Relaxed structures: P42/mnm V8N(110) on Cmce Ba2PdF6(100)

2 cells of V8N(110) on 2 of Ba2PdF6(100), with [001] along [001]; the film is strained by +3.9% and +0.1% in the plane and −1.7% along its normal. The learned potential PET-MAD placed the film on the substrate, for up to three pairs of terminations. DFT then relaxed up to 6 Å on each side of the interface, with the rest of the substrate held and the rest of the film rigid, and the same atoms of each slab alone.

The interface (24 Ba, 72 F, 8 N, 12 Pd and 64 V atoms), relaxed in r2SCAN+rVV10:
180
Lattice="6.1398 0 0 0 12.2819 0 0 0 50.4" pbc="T T F"
F 1.495 1.486 6.56
F 4.655 4.646 6.565
F 1.495 7.627 6.56
F 4.655 10.786 6.565
Ba 0.005 3.067 7.783
Ba 3.072 6.137 7.783
Ba 0.005 9.208 7.783
Ba 3.072 12.278 7.783
F 5.14 1 9.129
F 1.003 5.145 9.124
F 5.14 7.141 9.129
F 1.003 11.286 9.124
F 2.086 2.078 9.187
F 4.071 4.059 9.193
F 2.086 8.219 9.187
F 4.071 10.2 9.193
Pd 0.001 0 10.538
Pd 0.001 6.141 10.538
Pd 3.074 3.068 10.567
Pd 3.074 9.209 10.567
F 5.154 0.982 11.953
F 2.084 2.089 11.953
F 4.056 4.052 11.953
F 0.986 5.159 11.953
F 5.154 7.123 11.953
F 2.084 8.23 11.953
F 4.056 10.193 11.953
F 0.986 11.3 11.953
Ba 3.07 0 13.282
Ba 0 3.071 13.282
Ba 3.07 6.141 13.282
Ba 0 9.211 13.282
F 1.535 1.502 14.812
F 4.605 1.568 14.812
F 1.535 4.573 14.812
F 4.605 4.639 14.812
F 1.535 7.643 14.812
F 4.605 7.709 14.812
F 1.535 10.714 14.812
F 4.605 10.78 14.812
Ba 0 0 16.341
Ba 3.07 3.071 16.341
Ba 0 6.141 16.341
Ba 3.07 9.211 16.341
F 4.056 0.982 17.671
F 0.986 2.089 17.671
F 5.154 4.052 17.671
F 2.084 5.159 17.671
F 4.056 7.123 17.671
F 0.986 8.23 17.671
F 5.154 10.193 17.671
F 2.084 11.3 17.671
Pd 3.07 0 19.074
Pd 0 3.071 19.074
Pd 3.07 6.141 19.074
Pd 0 9.211 19.074
F 4.056 0.982 20.478
F 0.986 2.089 20.478
F 5.154 4.052 20.478
F 2.084 5.159 20.478
F 4.056 7.123 20.478
F 0.986 8.23 20.478
F 5.154 10.193 20.478
F 2.084 11.3 20.478
Ba 0 0 21.807
Ba 3.07 3.071 21.807
Ba 0 6.141 21.807
Ba 3.07 9.211 21.807
F 1.535 1.502 23.337
F 4.605 1.568 23.337
F 1.535 4.573 23.337
F 4.605 4.639 23.337
F 1.535 7.643 23.337
F 4.605 7.709 23.337
F 1.535 10.714 23.337
F 4.605 10.78 23.337
Ba 3.07 0 24.866
Ba 0 3.071 24.866
Ba 3.07 6.141 24.866
Ba 0 9.211 24.866
F 0.901 11.35 26.068
F 4.286 4.247 26.16
F 0.922 5.209 26.2
F 2.084 8.246 26.226
F 5.097 7.244 26.258
F 1.706 1.861 26.364
F 4.048 10.257 26.394
F 4.865 1.037 27.021
Pd 6.039 6.154 27.591
Pd 3.05 2.75 27.735
Pd 3.102 9.098 27.718
Pd 1.044 11.349 28.106
Ba 0.364 2.415 28.602
F 0.782 5.044 28.938
F 4.359 3.643 29.09
F 5.09 7.104 29.067
F 2.195 7.891 29.076
Ba 3.689 0.068 29.276
F 4.178 9.854 29.29
Ba 3.117 5.601 29.846
Ba 0.251 9.011 30.226
F 1.39 11.236 30.159
F 1.618 3.46 30.882
F 4.885 2.064 31.102
F 2.286 1.086 31.418
F 5.221 4.844 31.449
F 1.6 6.573 31.91
F 4.727 11.781 31.903
V 3.107 2.729 32.261
V 0.12 3.289 32.317
V 4.812 1.01 33.228
N 0.08 9.191 33.175
N 3.167 9.201 33.22
V 1.731 1.16 33.393
N 4.661 2.98 33.449
V 4.785 4.986 33.426
V 1.716 5.151 33.386
N 1.642 3.189 33.51
V 1.643 7.863 33.509
V 4.681 10.544 33.479
V 4.694 7.973 33.639
V 1.633 10.423 33.61
V 0.115 3.028 34.777
V 3.201 3.069 34.784
V 0.1 6.162 34.996
V 3.196 6.164 34.997
V 0.13 12.243 34.964
V 3.181 12.241 34.966
V 0.092 9.21 35.242
V 3.154 9.205 35.272
V 1.641 1.45 36.374
V 4.698 1.441 36.376
V 1.626 4.665 36.411
V 4.703 4.654 36.381
V 1.621 7.61 36.475
V 4.698 7.635 36.49
V 1.623 10.775 36.483
V 4.699 10.795 36.473
V 0.092 3.049 37.541
V 3.165 3.056 37.544
V 0.093 0.053 37.877
V 3.163 0.053 37.877
V 0.092 6.062 37.877
V 3.162 6.062 37.877
V 0.093 9.199 38.093
V 3.163 9.199 38.093
V 1.625 1.703 39.439
V 4.695 1.703 39.439
V 1.626 4.414 39.439
V 4.696 4.414 39.439
V 1.628 7.276 39.395
V 4.698 7.276 39.395
N 1.628 9.198 39.417
N 4.698 9.198 39.417
V 1.629 11.12 39.395
V 4.699 11.12 39.395
N 0.089 3.058 39.455
N 3.159 3.058 39.455
V 0.093 9.198 40.771
V 3.163 9.198 40.771
V 0.095 0.061 40.943
V 3.165 0.061 40.943
V 0.094 6.053 40.944
V 3.164 6.053 40.944
V 0.091 3.057 41.382
V 3.161 3.057 41.382
V 1.63 7.666 42.308
V 4.7 7.666 42.308
V 1.63 10.726 42.308
V 4.7 10.726 42.308
V 1.628 1.379 42.449
V 4.698 1.379 42.449
V 1.628 4.733 42.456
V 4.698 4.733 42.456
V 0.093 9.194 43.576
V 3.163 9.194 43.576
V 0.093 12.056 43.65
V 3.163 12.056 43.65
V 0.095 6.333 43.651
V 3.165 6.333 43.651

The strained slab of P42/mnm V8N(110) alone (8 N and 64 V atoms), relaxed in r2SCAN+rVV10:
72
Lattice="6.1398 0 0 0 12.2819 0 0 0 25.6" pbc="T T F"
V 0.062 3.123 7.142
V 3.125 3.123 7.142
N 0.06 9.268 7.995
N 3.13 9.268 7.995
V 1.594 1.156 8.239
V 4.664 1.155 8.242
V 1.594 5.097 8.237
V 4.664 5.098 8.24
N 1.594 3.127 8.282
N 4.664 3.127 8.274
V 1.595 8.011 8.334
V 4.665 8.012 8.335
V 1.595 10.523 8.335
V 4.665 10.523 8.335
V 0.058 3.127 9.637
V 3.13 3.128 9.637
V 0.06 0.009 9.762
V 3.13 0.009 9.762
V 0.059 6.243 9.761
V 3.129 6.243 9.761
V 0.061 9.267 10.042
V 3.131 9.267 10.042
V 1.594 1.518 11.196
V 4.664 1.517 11.196
V 1.594 4.736 11.196
V 4.664 4.736 11.195
V 1.595 7.68 11.261
V 4.665 7.68 11.261
V 1.596 10.854 11.26
V 4.666 10.854 11.261
V 0.059 3.127 12.344
V 3.129 3.127 12.344
V 0.061 0.122 12.672
V 3.131 0.122 12.672
V 0.06 6.131 12.671
V 3.13 6.131 12.671
V 0.061 9.268 12.887
V 3.131 9.268 12.887
V 1.593 1.772 14.233
V 4.663 1.772 14.233
N 0.057 3.127 14.25
N 3.127 3.127 14.25
V 1.594 4.483 14.234
V 4.664 4.483 14.234
V 1.596 7.345 14.19
V 4.666 7.345 14.19
N 1.596 9.267 14.212
N 4.666 9.267 14.212
V 1.597 11.189 14.189
V 4.667 11.189 14.189
V 0.061 9.267 15.566
V 3.131 9.267 15.566
V 0.063 0.129 15.737
V 3.133 0.129 15.737
V 0.062 6.122 15.738
V 3.132 6.122 15.738
V 0.059 3.126 16.176
V 3.129 3.126 16.176
V 1.599 7.734 17.102
V 4.668 7.734 17.102
V 1.598 10.795 17.103
V 4.668 10.795 17.103
V 1.596 1.448 17.243
V 4.666 1.448 17.243
V 1.597 4.802 17.25
V 4.666 4.802 17.25
V 0.063 6.402 18.446
V 3.133 6.402 18.446
V 0.061 9.262 18.37
V 3.131 9.262 18.37
V 0.061 12.125 18.444
V 3.131 12.125 18.444

The interface (24 Ba, 72 F, 8 N, 12 Pd and 64 V atoms), relaxed in r2SCAN+rVV10:
180
Lattice="6.1398 0 0 0 12.2819 0 0 0 51.84" pbc="T T F"
F 1.495 1.486 6.809
F 4.655 4.646 6.813
F 1.495 7.627 6.809
F 4.655 10.786 6.813
Ba 0.005 3.067 8.032
Ba 3.072 6.137 8.031
Ba 0.005 9.208 8.032
Ba 3.072 12.278 8.031
F 5.14 1 9.378
F 2.086 2.078 9.435
F 4.071 4.059 9.442
F 1.003 5.145 9.372
F 5.14 7.141 9.378
F 2.086 8.219 9.435
F 4.071 10.2 9.442
F 1.003 11.286 9.372
Pd 0.001 0 10.787
Pd 3.074 3.068 10.816
Pd 0.001 6.141 10.787
Pd 3.074 9.209 10.816
F 5.154 0.982 12.201
F 2.084 2.089 12.201
F 4.056 4.052 12.201
F 0.986 5.159 12.201
F 5.154 7.123 12.201
F 2.084 8.23 12.201
F 4.056 10.193 12.201
F 0.986 11.3 12.201
Ba 3.07 0 13.531
Ba 0 3.071 13.531
Ba 3.07 6.141 13.531
Ba 0 9.211 13.531
F 1.535 1.502 15.06
F 4.605 1.568 15.06
F 1.535 4.573 15.06
F 4.605 4.639 15.06
F 1.535 7.643 15.06
F 4.605 7.709 15.06
F 1.535 10.714 15.06
F 4.605 10.78 15.06
Ba 0 0 16.59
Ba 3.07 3.071 16.59
Ba 0 6.141 16.59
Ba 3.07 9.211 16.59
F 4.056 0.982 17.919
F 0.986 2.089 17.919
F 5.154 4.052 17.919
F 2.084 5.159 17.919
F 4.056 7.123 17.919
F 0.986 8.23 17.919
F 5.154 10.193 17.919
F 2.084 11.3 17.919
Pd 3.07 0 19.323
Pd 0 3.071 19.323
Pd 3.07 6.141 19.323
Pd 0 9.211 19.323
F 4.056 0.982 20.726
F 0.986 2.089 20.726
F 5.154 4.052 20.726
F 2.084 5.159 20.726
F 4.056 7.123 20.726
F 0.986 8.23 20.726
F 5.154 10.193 20.726
F 2.084 11.3 20.726
Ba 0 0 22.056
Ba 3.07 3.071 22.056
Ba 0 6.141 22.056
Ba 3.07 9.211 22.056
F 1.535 1.502 23.585
F 4.605 1.568 23.585
F 1.535 4.573 23.585
F 4.605 4.639 23.585
F 1.535 7.643 23.585
F 4.605 7.709 23.585
F 1.535 10.714 23.585
F 4.605 10.78 23.585
Ba 3.07 0 25.115
Ba 0 3.071 25.115
Ba 3.07 6.141 25.115
Ba 0 9.211 25.115
F 3.421 3.612 25.784
F 0.633 5.44 26.126
F 3.736 9.951 26.095
F 1.12 11.147 26.472
F 4.861 7.404 26.639
F 1.827 7.991 26.646
F 1.733 1.684 26.745
F 5.144 1.736 27.238
Pd 2.911 3.03 27.621
Pd 2.996 9.14 27.734
Pd 6.017 6.264 27.79
Pd 0.54 11.828 28.333
F 4.112 4.41 28.488
F 4.197 10.311 28.789
F 1.05 5.085 28.917
Ba 6.02 2.832 29.423
F 2.357 8.264 29.409
F 2.506 2.378 29.533
F 5.184 7.009 29.506
F 5.764 0.346 30.078
Ba 0.061 9.29 30.099
Ba 3.092 12.213 30.05
Ba 2.993 5.848 30.354
F 4.561 4 31.559
F 1.391 4.058 31.611
F 4.491 10.598 31.637
F 1.231 7.391 31.748
F 1.561 10.802 31.65
V 1.425 4.154 33.49
V 4.582 4.195 33.463
V 4.524 10.487 33.527
V 1.491 7.419 33.588
V 1.5 10.627 33.557
V 4.536 7.424 33.799
N 1.478 1.238 34.667
N 4.547 1.247 34.673
V 3.006 5.43 34.806
N 0.034 7.392 34.822
V 3.014 2.574 34.917
V 6.082 2.573 34.924
V 6.089 5.444 34.862
N 2.947 7.383 34.868
V 2.992 9.334 34.901
V 6.102 9.342 34.89
V 3.021 12.199 34.939
V 6.077 12.203 34.94
V 4.553 7.379 36.199
V 1.484 7.374 36.258
V 1.487 4.217 36.409
V 4.544 4.22 36.406
V 1.477 10.576 36.449
V 4.554 10.57 36.44
V 1.482 1.257 36.692
V 4.55 1.256 36.696
V 3.018 5.779 37.838
V 6.088 5.773 37.85
V 3.019 2.833 37.912
V 6.089 2.833 37.914
V 3.019 8.993 37.855
V 6.087 8.996 37.857
V 3.018 11.956 37.92
V 6.088 11.958 37.922
V 1.485 7.388 38.973
V 4.555 7.388 38.973
V 1.486 4.384 39.326
V 4.556 4.384 39.326
V 1.484 10.393 39.325
V 4.554 10.393 39.325
V 1.484 1.247 39.486
V 4.554 1.247 39.486
N 3.019 1.246 40.811
N 6.089 1.246 40.811
V 3.02 3.158 40.857
V 6.09 3.158 40.857
V 3.018 6.028 40.909
V 6.088 6.028 40.909
N 1.483 7.39 40.896
N 4.553 7.39 40.896
V 3.019 8.751 40.908
V 6.089 8.751 40.908
V 3.019 11.618 40.858
V 6.089 11.618 40.858
V 1.483 1.252 42.187
V 4.553 1.252 42.187
V 1.486 4.368 42.397
V 4.556 4.368 42.397
V 1.485 10.405 42.398
V 4.555 10.405 42.398
V 1.484 7.386 42.802
V 4.553 7.386 42.802
V 3.022 2.757 43.764
V 6.092 2.757 43.764
V 3.018 5.63 43.757
V 6.088 5.63 43.757
V 3.02 9.14 43.756
V 6.09 9.14 43.756
V 3.019 12.018 43.761
V 6.089 12.018 43.761
V 1.482 1.24 44.879
V 4.552 1.24 44.879

The strained slab of P42/mnm V8N(110) alone (8 N and 64 V atoms), relaxed in r2SCAN+rVV10:
72
Lattice="6.1398 0 0 0 12.2819 0 0 0 25.6" pbc="T T F"
V 1.565 4.427 7.136
V 4.636 4.428 7.136
V 1.565 10.494 7.14
V 4.632 10.495 7.14
V 1.566 7.419 7.295
V 4.635 7.419 7.295
N 1.564 1.305 8.24
N 4.634 1.305 8.24
N 0.03 7.442 8.45
V 0.029 2.634 8.491
V 3.099 2.633 8.491
V 0.03 5.492 8.504
V 3.1 5.491 8.504
N 3.1 7.441 8.45
V 0.029 9.393 8.485
V 3.099 9.393 8.486
V 0.029 12.252 8.494
V 3.099 12.252 8.495
V 1.565 7.447 9.841
V 4.635 7.447 9.841
V 1.565 4.242 10.04
V 4.635 4.242 10.04
V 1.564 10.638 10.034
V 4.634 10.638 10.033
V 1.564 1.3 10.262
V 4.633 1.3 10.262
V 0.03 5.834 11.442
V 3.1 5.834 11.442
V 0.029 9.055 11.439
V 3.099 9.055 11.439
V 0.029 2.873 11.498
V 3.099 2.872 11.498
V 0.029 12.013 11.498
V 3.099 12.013 11.498
V 1.564 7.444 12.563
V 4.634 7.444 12.563
V 1.565 4.44 12.916
V 4.635 4.44 12.916
V 1.563 10.449 12.915
V 4.633 10.449 12.915
V 1.563 1.303 13.076
V 4.633 1.303 13.076
N 0.028 1.302 14.401
N 3.098 1.302 14.401
V 0.029 3.213 14.447
V 3.099 3.213 14.447
V 0.028 11.674 14.448
V 3.098 11.674 14.448
V 0.027 6.084 14.499
V 3.097 6.084 14.499
N 1.562 7.446 14.486
N 4.632 7.446 14.486
V 0.028 8.807 14.498
V 3.098 8.807 14.498
V 1.562 1.307 15.777
V 4.632 1.307 15.777
V 1.565 4.424 15.987
V 4.635 4.424 15.987
V 1.564 10.461 15.988
V 4.634 10.461 15.988
V 1.563 7.442 16.392
V 4.632 7.442 16.392
V 0.027 5.685 17.347
V 3.097 5.685 17.347
V 0.029 9.196 17.345
V 3.099 9.196 17.345
V 0.031 2.813 17.354
V 3.101 2.813 17.354
V 0.029 12.074 17.351
V 3.098 12.074 17.351
V 1.561 1.296 18.469
V 4.631 1.296 18.469

The interface (24 Ba, 72 F, 8 N, 12 Pd and 64 V atoms), relaxed in r2SCAN+rVV10:
180
Lattice="6.1398 0 0 0 12.2819 0 0 0 51.84" pbc="T T F"
F 1.495 1.486 6.762
F 4.655 4.646 6.766
F 1.495 7.627 6.762
F 4.655 10.786 6.766
Ba 0.005 3.067 7.985
Ba 3.072 6.137 7.984
Ba 0.005 9.208 7.985
Ba 3.072 12.278 7.984
F 5.14 1 9.331
F 1.003 5.145 9.325
F 5.14 7.141 9.331
F 1.003 11.286 9.325
F 2.086 2.078 9.388
F 4.071 4.059 9.394
F 2.086 8.219 9.388
F 4.071 10.2 9.394
Pd 0.001 0 10.739
Pd 0.001 6.141 10.739
Pd 3.074 3.068 10.769
Pd 3.074 9.209 10.769
F 5.154 0.982 12.154
F 2.084 2.089 12.154
F 4.056 4.052 12.154
F 0.986 5.159 12.154
F 5.154 7.123 12.154
F 2.084 8.23 12.154
F 4.056 10.193 12.154
F 0.986 11.3 12.154
Ba 3.07 0 13.484
Ba 0 3.071 13.484
Ba 3.07 6.141 13.484
Ba 0 9.211 13.484
F 1.535 1.502 15.013
F 4.605 1.568 15.013
F 1.535 4.573 15.013
F 4.605 4.639 15.013
F 1.535 7.643 15.013
F 4.605 7.709 15.013
F 1.535 10.714 15.013
F 4.605 10.78 15.013
Ba 0 0 16.542
Ba 3.07 3.071 16.542
Ba 0 6.141 16.542
Ba 3.07 9.211 16.542
F 4.056 0.982 17.872
F 0.986 2.089 17.872
F 5.154 4.052 17.872
F 2.084 5.159 17.872
F 4.056 7.123 17.872
F 0.986 8.23 17.872
F 5.154 10.193 17.872
F 2.084 11.3 17.872
Pd 3.07 0 19.276
Pd 0 3.071 19.276
Pd 3.07 6.141 19.276
Pd 0 9.211 19.276
F 4.056 0.982 20.679
F 0.986 2.089 20.679
F 5.154 4.052 20.679
F 2.084 5.159 20.679
F 4.056 7.123 20.679
F 0.986 8.23 20.679
F 5.154 10.193 20.679
F 2.084 11.3 20.679
Ba 0 0 22.009
Ba 3.07 3.071 22.009
Ba 0 6.141 22.009
Ba 3.07 9.211 22.009
F 1.535 1.502 23.538
F 4.605 1.568 23.538
F 1.535 4.573 23.538
F 4.605 4.639 23.538
F 1.535 7.643 23.538
F 4.605 7.709 23.538
F 1.535 10.714 23.538
F 4.605 10.78 23.538
Ba 3.07 0 25.067
Ba 0 3.071 25.067
Ba 3.07 6.141 25.067
Ba 0 9.211 25.067
F 2.279 2.256 26.213
F 5.269 0.872 26.253
F 2.083 8.209 26.403
F 4.057 10.2 26.445
F 1.019 5.15 26.503
F 5.104 7.189 26.452
F 1.143 11.155 26.491
F 4.239 4.24 26.576
Pd 3.095 3.152 27.81
Pd 3.044 9.196 27.822
Pd 0.042 12.227 27.783
Pd 6.093 6.179 27.927
F 1.989 1.974 29.042
F 5.033 1.005 29.099
F 2.083 8.182 29.278
F 3.945 10.216 29.299
F 0.985 11.366 29.409
F 3.84 4.041 29.533
F 0.954 5.252 29.536
F 5.006 7.139 29.476
Ba 6.112 3.023 30.153
Ba 6.091 9.267 30.279
Ba 3.09 0.094 30.427
Ba 2.995 6.179 30.611
F 1.41 1.616 31.831
F 4.473 1.87 31.844
F 1.166 7.572 31.846
F 4.833 11.008 31.895
V 1.461 1.564 33.726
V 4.573 1.661 33.72
V 1.485 7.948 33.685
V 4.63 10.925 33.79
V 4.519 7.932 33.892
V 1.5 10.889 34.114
V 3.028 3.091 34.996
V 6.103 3.097 35.001
V 0.008 6.419 34.985
V 2.985 6.435 34.968
V 3.059 0.198 35.098
V 6.08 0.197 35.125
V 3.064 9.347 35.121
V 6.085 9.334 35.12
V 1.502 4.777 36.111
V 4.564 4.789 36.095
V 1.501 1.761 36.502
V 4.563 1.753 36.503
V 1.495 7.754 36.508
V 4.568 7.767 36.522
V 1.505 10.889 36.69
V 4.573 10.899 36.691
V 3.038 3.386 38.012
V 6.101 3.386 38.013
N 1.499 4.753 38.027
N 4.569 4.757 38.018
V 3.031 6.126 38.014
V 6.106 6.127 38.01
N 3.042 10.9 38.036
N 6.1 10.899 38.036
V 3.034 0.536 38.054
V 6.107 0.536 38.056
V 3.024 8.981 38.057
V 6.113 8.981 38.059
V 1.499 10.898 39.374
V 4.569 10.898 39.374
V 1.5 1.755 39.59
V 4.57 1.755 39.59
V 1.498 7.758 39.587
V 4.568 7.758 39.587
V 1.5 4.757 39.94
V 4.569 4.757 39.94
V 3.035 0.197 40.967
V 6.105 0.197 40.967
V 3.034 9.313 40.964
V 6.104 9.313 40.964
V 3.035 3.156 41.09
V 6.105 3.156 41.09
V 3.035 6.357 41.089
V 6.105 6.357 41.089
V 1.5 10.895 42.178
V 4.57 10.895 42.178
V 1.498 1.633 42.495
V 4.568 1.633 42.495
V 1.499 7.876 42.495
V 4.569 7.876 42.495
V 1.5 4.759 42.644
V 4.569 4.759 42.644
V 3.028 9.608 43.882
V 6.098 9.608 43.882
V 3.03 12.183 43.88
V 6.099 12.183 43.88
V 3.035 2.788 44.047
V 6.105 2.788 44.047
N 3.034 4.755 43.973
N 6.104 4.755 43.973
V 3.034 6.723 44.047
V 6.104 6.723 44.047
N 1.49 10.896 44.207
N 4.56 10.896 44.207
V 1.501 4.75 45.117
V 4.57 4.75 45.117

The strained slab of P42/mnm V8N(110) alone (8 N and 64 V atoms), relaxed in r2SCAN+rVV10:
72
Lattice="6.1398 0 0 0 12.2819 0 0 0 25.6" pbc="T T F"
V 1.498 1.516 7.133
V 4.568 1.516 7.133
V 1.498 7.994 7.131
V 4.568 7.994 7.131
V 1.498 10.895 7.315
V 4.568 10.895 7.315
V 3.033 3.089 8.302
V 6.103 3.089 8.301
V 3.033 6.422 8.3
V 6.103 6.421 8.3
V 3.033 0.185 8.477
V 6.103 0.185 8.477
V 3.033 9.326 8.477
V 6.103 9.326 8.477
V 1.498 4.755 9.429
V 4.568 4.755 9.429
V 1.498 1.761 9.838
V 4.568 1.761 9.838
V 1.498 7.75 9.837
V 4.568 7.75 9.837
V 1.498 10.897 10.027
V 4.568 10.897 10.027
V 3.033 3.389 11.346
V 6.103 3.389 11.346
V 3.033 6.122 11.345
V 6.103 6.122 11.345
V 3.034 0.535 11.4
V 6.103 0.535 11.4
N 1.498 4.755 11.357
N 4.568 4.755 11.357
V 3.033 8.976 11.398
V 6.103 8.976 11.399
N 3.033 10.897 11.372
N 6.103 10.897 11.372
V 1.498 10.897 12.71
V 4.568 10.897 12.71
V 1.499 1.754 12.926
V 4.569 1.754 12.926
V 1.497 7.757 12.923
V 4.567 7.757 12.923
V 1.498 4.755 13.276
V 4.568 4.755 13.276
V 3.034 0.195 14.302
V 6.104 0.195 14.302
V 3.033 9.312 14.3
V 6.103 9.312 14.3
V 3.034 3.154 14.426
V 6.104 3.154 14.426
V 3.034 6.356 14.425
V 6.104 6.356 14.425
V 1.499 10.893 15.514
V 4.569 10.893 15.514
V 1.497 1.631 15.831
V 4.566 1.631 15.831
V 1.498 7.874 15.831
V 4.568 7.874 15.831
V 1.498 4.757 15.98
V 4.568 4.757 15.98
V 3.027 9.606 17.218
V 6.097 9.606 17.218
V 3.028 12.182 17.215
V 6.098 12.182 17.215
N 3.033 4.754 17.309
N 6.103 4.754 17.309
V 3.034 2.787 17.383
V 6.104 2.787 17.383
V 3.033 6.722 17.383
V 6.103 6.722 17.383
N 1.489 10.894 17.543
N 4.559 10.894 17.543
V 1.499 4.749 18.453
V 4.569 4.749 18.453
